Relaxed structures: Fm-3m ScSb(100) on P63/mmc AgAlO2(10-10)

4 cells of ScSb(100) on 2 of AgAlO2(10-10), with [001] along [1-210]; the film is strained by +4.1% and −2.3% in the plane and −0.1% along its normal. The learned potential PET-MAD placed the film on the substrate, for up to three pairs of terminations. DFT then relaxed up to 6 Å on each side of the interface, with the rest of the substrate held and the rest of the film rigid, and the same atoms of each slab alone.

The interface (32 Ag, 32 Al, 64 O, 16 Sb and 16 Sc atoms), relaxed in r2SCAN+rVV10:
160
Lattice="5.7384 0 0 0 12.2236 0 0 0 44.8" pbc="T T F"
Ag 0.002 3.053 7.215
Ag 2.872 3.053 7.215
O 2.868 0.948 7.396
O 5.737 0.948 7.396
O 2.867 5.158 7.396
O 5.737 5.158 7.396
Al 1.434 0.211 8.233
Al 4.303 0.211 8.233
Al 1.434 5.895 8.232
Al 4.303 5.895 8.232
O 2.868 7.041 8.935
O 5.737 7.041 8.935
Ag 0.001 9.167 8.937
Ag 2.87 9.167 8.937
O 2.868 11.29 8.936
O 5.737 11.29 8.936
Ag 1.435 3.055 9.813
Ag 4.304 3.055 9.813
O 1.435 0.957 9.921
O 4.304 0.957 9.921
O 1.434 5.152 9.922
O 4.303 5.152 9.922
Al 0 6.134 10.685
Al 2.869 6.134 10.685
Al 0 12.2 10.686
Al 2.869 12.2 10.686
O 1.435 7.079 11.501
O 4.304 7.079 11.501
Ag 1.436 9.167 11.472
Ag 4.305 9.167 11.472
O 1.434 11.254 11.502
O 4.303 11.254 11.502
O 0 0.942 12.343
O 2.869 0.942 12.343
Ag 0.001 3.056 12.319
Ag 2.87 3.056 12.319
O 0 5.169 12.343
O 2.869 5.169 12.343
Al 1.435 0 13.164
Al 4.304 0 13.164
Al 1.435 6.112 13.164
Al 4.304 6.112 13.164
O 0 7.065 13.992
O 2.869 7.065 13.992
Ag 0 9.168 13.992
Ag 2.869 9.168 13.992
O 0 11.27 13.992
O 2.869 11.27 13.992
O 1.435 0.954 14.82
O 4.304 0.954 14.82
Ag 1.435 3.056 14.82
Ag 4.304 3.056 14.82
O 1.435 5.158 14.82
O 4.304 5.158 14.82
Al 0 0 15.648
Al 2.869 0 15.648
Al 0 6.112 15.648
Al 2.869 6.112 15.648
O 1.435 7.065 16.477
O 4.304 7.065 16.477
Ag 1.435 9.168 16.477
Ag 4.304 9.168 16.477
O 1.435 11.27 16.477
O 4.304 11.27 16.477
O 0 0.954 17.305
O 2.869 0.954 17.305
Ag 0 3.056 17.305
Ag 2.869 3.056 17.305
O 0 5.158 17.305
O 2.869 5.158 17.305
Al 1.435 0 18.133
Al 4.304 0 18.133
Al 1.435 6.112 18.133
Al 4.304 6.112 18.133
O 0 7.065 18.962
O 2.869 7.065 18.962
Ag 0 9.168 18.962
Ag 2.869 9.168 18.962
O 0 11.27 18.962
O 2.869 11.27 18.962
O 1.435 0.954 19.79
O 4.304 0.954 19.79
Ag 1.435 3.056 19.79
Ag 4.304 3.056 19.79
O 1.435 5.158 19.79
O 4.304 5.158 19.79
Al 0 0 20.618
Al 2.869 0 20.618
Al 0 6.112 20.618
Al 2.869 6.112 20.618
O 1.434 7.085 21.461
O 4.303 7.075 21.451
Ag 1.44 9.171 21.494
Ag 4.309 9.166 21.494
O 1.434 11.262 21.453
O 4.303 11.253 21.463
O 2.883 0.942 22.256
O 5.72 0.942 22.256
Ag 2.868 3.058 22.327
Ag 5.737 3.058 22.327
O 0.014 5.173 22.258
O 2.851 5.174 22.259
Al 1.432 0.014 23.064
Al 4.301 0.006 23.095
Al 1.431 6.113 23.095
Al 4.301 6.105 23.064
O 2.874 7.048 23.993
O 5.726 7.047 23.992
O 0.006 11.297 23.996
O 2.856 11.298 23.995
Ag 0.032 9.171 24.062
Ag 2.901 9.174 24.062
O 1.43 1.024 24.584
O 4.299 5.1 24.588
O 4.298 1.02 24.762
O 1.429 5.104 24.766
Ag 1.431 3.045 24.908
Ag 4.3 3.079 24.911
Al 2.86 0.12 25.556
Al 5.725 0.114 25.557
Al 2.855 6.014 25.558
Al 5.729 6.007 25.556
O 1.419 6.819 26.498
O 4.289 11.537 26.501
O 1.418 0.203 26.734
O 4.287 5.931 26.734
Ag 2.689 9.172 26.798
Ag 5.558 9.187 26.798
Sc 1.375 1.24 28.514
Sb 4.243 1.859 28.527
Sb 1.374 4.278 28.529
Sc 4.244 4.897 28.516
Sc 1.332 7.188 28.525
Sc 4.202 11.171 28.528
Sb 4.186 7.919 28.841
Sb 1.316 10.441 28.841
Sc 4.247 1.581 31.515
Sc 1.377 4.562 31.515
Sb 1.378 1.512 31.561
Sb 4.247 4.63 31.562
Sb 1.383 7.609 31.592
Sb 4.253 10.757 31.593
Sc 4.253 7.656 31.655
Sc 1.384 10.71 31.654
Sb 4.255 1.543 34.473
Sb 1.385 4.599 34.473
Sb 4.255 7.655 34.473
Sb 1.385 10.711 34.473
Sc 1.386 1.543 34.565
Sc 4.255 4.599 34.565
Sc 1.386 7.655 34.565
Sc 4.255 10.711 34.565
Sc 4.255 1.547 37.292
Sc 1.386 4.603 37.292
Sc 4.255 7.659 37.292
Sc 1.386 10.715 37.292
Sb 1.387 1.546 37.585
Sb 4.257 4.602 37.585
Sb 1.387 7.658 37.585
Sb 4.257 10.713 37.585

The strained slab of Fm-3m ScSb(100) alone (16 Sb and 16 Sc atoms), relaxed in r2SCAN+rVV10:
32
Lattice="5.7384 0 0 0 12.2236 0 0 0 22.4" pbc="T T F"
Sb 4.239 1.552 6.691
Sb 1.37 4.608 6.691
Sb 4.239 7.664 6.691
Sb 1.37 10.72 6.691
Sc 1.37 1.552 6.962
Sc 4.239 4.608 6.962
Sc 1.37 7.664 6.962
Sc 4.239 10.72 6.962
Sc 4.238 1.549 9.679
Sc 1.369 4.605 9.679
Sc 4.238 7.66 9.679
Sc 1.369 10.716 9.679
Sb 1.369 1.549 9.797
Sb 4.238 4.605 9.797
Sb 1.369 7.661 9.797
Sb 4.238 10.717 9.797
Sb 4.237 1.545 12.625
Sb 1.368 4.601 12.625
Sb 4.237 7.657 12.625
Sb 1.368 10.713 12.625
Sc 1.368 1.544 12.717
Sc 4.237 4.6 12.717
Sc 1.368 7.656 12.717
Sc 4.237 10.712 12.717
Sc 4.237 1.548 15.444
Sc 1.368 4.604 15.444
Sc 4.237 7.66 15.444
Sc 1.368 10.716 15.444
Sb 1.37 1.547 15.737
Sb 4.239 4.603 15.737
Sb 1.37 7.659 15.737
Sb 4.239 10.715 15.737
